Ag3AsO4 (C2/c)

The starting structure is a guess, made by putting other elements into another crystal's structure, and relaxing or resizing it with learned potentials.

How was it computed?
We optimised the atoms and lattice with plane-wave r2SCAN in VASP, keeping the symmetry. We then ran the hybrid HSE06 (VASP) on the result. For comparison we relaxed it with PBEsol (VASP).

Computing times, on virtual CPUs of a shared Intel Xeon server
Method | k-points | One run
r2SCAN (VASP) | 8×8×4 | 4.9 min on 16 CPUs
PBEsol (VASP) | 8×8×4 | 3.6 min on 8 CPUs
HSE06 (VASP) | 4×4×2 | 44 min on 16 CPUs
HSEsol (VASP) | 4×4×2 | 40 min on 16 CPUs
One run is the wall time to compute the 16-atom cell from scratch, at fixed geometry with those k-points, plus any analysis of its bands, orbitals and charges, which differs between methods.

What does the calculation predict?
Property | r2SCAN | HSE06 | PBEsol
Band gap (eV) | 0.32 | 1.27 | 0.00
Formation energy (eV/atom) | −0.781 | n/a | −0.649
Volume per atom (Å³) | 14.71 | n/a | 14.34
Harmonic-mean electron mass (m_e) | 0.511 | n/a | n/a

In r2SCAN the valence edge is mainly Ag d and O p; the conduction edge is mainly Ag d and Ag s. In Quantum ESPRESSO, PBEsol gives a formation energy of −0.593 eV/atom (while in VASP it gives −0.649 eV/atom).

What is known of its stability?
At 0 K, the machine-learned potential SevenNet-0 finds no imaginary vibration in a supercell of 64 atoms.

Where are the atoms?
The crystal is monoclinic (C2/c). Its primitive cell in extended XYZ format, in Å:
16
Lattice="5.0646 -2.4941 -0.0293 5.0646 2.4941 -0.0293 -4.3689 0 9.3404" pbc="T T T"
O 2.052 -0.873 8.352
O 3.708 0.873 0.93
O 1.524 -0.873 5.6
O 4.237 0.873 3.682
O 5.345 -1.086 2.014
O 0.416 1.086 7.268
O 2.6 -1.086 2.598
O 3.16 1.086 6.684
As 1.788 0.105 6.976
As 3.972 -0.105 2.306
Ag -2.184 0 4.67
Ag 0 0 0
Ag 4.853 -0.263 5.488
Ag 0.907 0.263 3.794
Ag -1.277 -0.263 8.464
Ag 7.038 0.263 0.818